Relaxed structures from a DFT study of B on Ga's site at the extrinsic stacking fault on (111) in GaAs (F-43m)

They can include metastable forms, forms that only their symmetry keeps from distorting, and reference structures, such as a clean host or a free molecule. Many lattices were held, and may come from another functional. Learned potentials proposed many of the starting structures, and made any amorphous part.

A periodic cell with the fault and a point defect at one site (84 As, 1 B and 83 Ga atoms), relaxed in r2SCAN:
168
Lattice="12.0318 -6.9465 0 0 13.8931 0 0 0 22.9622" pbc="T T T"
As 0.001 0.001 2.15
As 6.019 -3.475 2.433
As 10.028 -3.473 2.433
As 4.011 -0.001 2.433
As 8.022 0 2.432
As 2.006 3.473 2.433
As 6.015 3.472 2.433
As 10.027 3.474 2.433
As 0.001 6.949 2.433
As 4.012 6.946 2.431
As 8.023 6.946 2.433
As 2.006 10.42 2.433
Ga 6.017 -1.16 3.249
Ga 10.029 -1.156 3.249
Ga 1.97 -1.137 3.175
Ga 0.002 2.275 3.175
Ga 8.021 2.315 3.249
Ga 2.006 5.79 3.249
Ga 6.017 5.787 3.249
Ga 10.064 5.81 3.175
Ga 4.013 9.262 3.249
Ga 8.024 -4.632 3.251
Ga 4.01 2.314 3.251
Ga 0.001 9.264 3.251
As 8.023 -4.632 5.707
As 6.015 -1.155 5.704
As 10.026 -1.161 5.704
As 1.983 -1.144 5.652
As 0.001 2.288 5.652
As 4.011 2.315 5.706
As 8.025 2.315 5.704
As 2.008 5.786 5.704
As 6.019 5.792 5.704
As 10.051 5.803 5.652
As 0.001 9.263 5.706
As 4.008 9.262 5.704
Ga 10.034 -5.792 6.519
Ga 3.993 -2.305 6.5
Ga 8.02 -2.317 6.532
Ga 2.001 1.155 6.518
Ga 6.017 1.161 6.532
Ga 10.03 1.156 6.532
Ga 0.001 4.61 6.5
Ga 4.015 4.63 6.532
Ga 8.041 4.642 6.5
Ga 2.004 8.103 6.532
Ga 6.017 8.107 6.532
Ga 0.001 11.584 6.518
As 10.029 -5.79 8.993
As 4.003 -2.311 8.981
As 8.02 -2.315 9.003
As 2.004 1.156 8.992
As 6.018 1.158 9.003
As 10.027 1.156 9.003
As 0.001 4.621 8.981
As 4.013 4.631 9.003
As 8.03 4.635 8.98
As 2.006 8.102 9.003
As 6.015 8.105 9.003
As 0.001 11.58 8.992
Ga 8.024 -4.633 9.82
Ga 2.004 -1.157 9.82
Ga 6.01 -1.161 9.82
Ga 10.032 -1.163 9.819
Ga 0 2.313 9.82
Ga 4.009 2.314 9.82
Ga 8.023 2.322 9.819
Ga 2.001 5.784 9.819
Ga 6.023 5.786 9.819
Ga 10.029 5.789 9.82
Ga 0 9.264 9.82
Ga 4.01 9.268 9.82
As 8.025 -4.633 12.277
As 2.006 -1.158 12.276
As 6.014 -1.162 12.278
As 10.032 -1.158 12.278
As 0.001 2.316 12.277
As 4.008 2.314 12.276
As 8.019 2.32 12.278
As 2.001 5.788 12.278
As 6.019 5.784 12.278
As 10.027 5.788 12.277
As 0.001 9.265 12.276
As 4.014 9.266 12.278
Ga 6.023 -3.477 13.112
Ga 10.027 -3.474 13.106
Ga 0 -0.001 13.101
Ga 4.01 0 13.106
Ga 8.021 0 13.096
Ga 2.005 3.473 13.106
Ga 6.01 3.469 13.112
Ga 10.027 3.473 13.106
Ga 4.011 6.946 13.096
Ga 8.022 6.946 13.106
Ga 0 6.954 13.112
Ga 2.005 10.42 13.106
As 6.032 -3.482 15.59
As 10.029 -3.471 15.58
As 0 0 15.572
As 4.012 -0.003 15.579
As 8.022 0 15.569
As 2.004 3.476 15.579
As 6.001 3.464 15.59
As 10.024 3.473 15.579
As 4.011 6.947 15.569
As 8.021 6.944 15.58
As 0.001 6.964 15.589
As 2.009 10.42 15.579
Ga 8.041 -4.642 16.427
Ga 2.005 -1.157 16.395
Ga 6.021 -1.162 16.399
Ga 10.029 -1.152 16.399
Ga 0.001 2.315 16.395
Ga 3.992 2.304 16.427
Ga 8.016 2.314 16.399
Ga 2.005 5.795 16.399
Ga 6.012 5.785 16.399
Ga 10.028 5.789 16.395
Ga 0.001 9.284 16.427
Ga 4.017 9.26 16.399
As 8.058 -4.652 18.897
As 2.006 -1.158 18.852
As 6.022 -1.163 18.855
As 10.028 -1.15 18.855
As 0 2.317 18.852
As 3.974 2.294 18.897
As 8.013 2.312 18.855
As 2.005 5.797 18.855
As 6.01 5.784 18.855
As 10.025 5.788 18.852
As 0 9.304 18.897
As 4.019 9.259 18.855
Ga 10.078 -5.818 19.732
Ga 4.013 -2.317 19.668
Ga 8.03 -2.322 19.677
Ga 1.955 1.129 19.733
Ga 6.006 1.154 19.677
Ga 10.029 1.169 19.677
Ga 0.001 4.634 19.668
Ga 4.003 4.624 19.677
Ga 8.019 4.629 19.668
Ga 2.004 8.115 19.677
Ga 6.027 8.101 19.677
Ga 0 11.635 19.733
As 4.019 -2.321 22.123
As 8.06 -2.346 22.131
As 5.97 1.14 22.131
As 10.035 1.206 22.131
As 0.001 4.641 22.123
As 3.974 4.6 22.131
As 8.013 4.626 22.123
As 6.063 8.087 22.131
As 1.998 8.152 22.131
As 10.256 -5.921 22.217
As 1.775 1.025 22.219
As 0 11.843 22.218
Ga 6.03 -3.481 22.939
Ga 10.078 -3.537 22.946
B 0 0 22.941
Ga 3.93 -0.011 22.946
Ga 8.022 0 22.94
Ga 1.957 3.41 22.945
Ga 6.003 3.465 22.939
Ga 10.057 3.549 22.946
Ga 4.012 6.947 22.939
Ga 8.103 6.935 22.945
Ga 0.001 6.963 22.939
Ga 1.975 10.495 22.945
